Relaxed crystal structures

MgPt5 (Cmmm), relaxed in r2SCAN:
{"group": "Cmmm", "cell": {"a": 3.934, "b": 11.9, "c": 3.895}, "sites": [["Mg", "2a", 0, 0, 0], ["Pt", "2c", 0.5, 0, 0.5], ["Pt", "4i", 0, 0.3388, 0], ["Pt", "4j", 0, 0.1685, 0.5]]}

Mg12Pt60O (C2), no spin, relaxed in r2SCAN:
{"group": "I2", "cell": {"a": 11.979, "b": 15.613, "c": 11.841, "beta": 89.75}, "sites": [["O", "2a", 0, 0.0658, 0], ["Pt", "4c", 0.0992, 0.9895, 0.9048], ["Pt", "4c", 0.0901, 0.0013, 0.25], ["Pt", "4c", 0.089, -0.0004, 0.583], ["Pt", "4c", 0.0881, 0.25, 0.9188], ["Pt", "4c", 0.0937, 0.2544, 0.2592], ["Pt", "4c", 0.0862, 0.2486, 0.5841], ["Pt", "4c", 0.0881, 0.4997, 0.9172], ["Pt", "4c", 0.0883, 0.5001, 0.2496], ["Pt", "4c", 0.0884, 0.5005, 0.5848], ["Pt", "4c", 0.0893, 0.7504, 0.9155], ["Pt", "4c", 0.0866, 0.7512, 0.2497], ["Pt", "4c", 0.0893, 0.7489, 0.5816], ["Pt", "4c", 0.0932, 0.1379, 0.1014], ["Pt", "4c", 0.0826, 0.1244, 0.4177], ["Pt", "4c", 0.0811, 0.1241, 0.7489], ["Pt", "4c", 0.0821, 0.375, 0.0843], ["Pt", "4c", 0.0814, 0.377, 0.4192], ["Pt", "4c", 0.0792, 0.3739, 0.7517], ["Pt", "4c", 0.08, 0.6257, 0.0826], ["Pt", "4c", 0.0805, 0.6247, 0.4159], ["Pt", "4c", 0.0819, 0.6255, 0.75], ["Pt", "4c", 0.0818, 0.8748, 0.0822], ["Pt", "4c", 0.0805, 0.8759, 0.4163], ["Pt", "4c", 0.0842, 0.8715, 0.7455], ["Mg", "4c", 0.2509, -0.0001, 0.0835], ["Mg", "4c", 0.2506, -0.0001, 0.4173], ["Mg", "4c", 0.2542, 0.0003, 0.7457], ["Mg", "4c", 0.2545, 0.2534, 0.0851], ["Mg", "4c", 0.252, 0.2512, 0.4198], ["Mg", "4c", 0.2483, 0.2481, 0.7521], ["Pt", "4c", 0.2494, 0.1233, 0.9195], ["Pt", "4c", 0.2551, 0.1265, 0.2549], ["Pt", "4c", 0.2505, 0.1251, 0.5833], ["Pt", "4c", 0.2493, 0.3746, 0.9184], ["Pt", "4c", 0.2518, 0.3771, 0.2519], ["Pt", "4c", 0.2448, 0.3723, 0.5882]]}
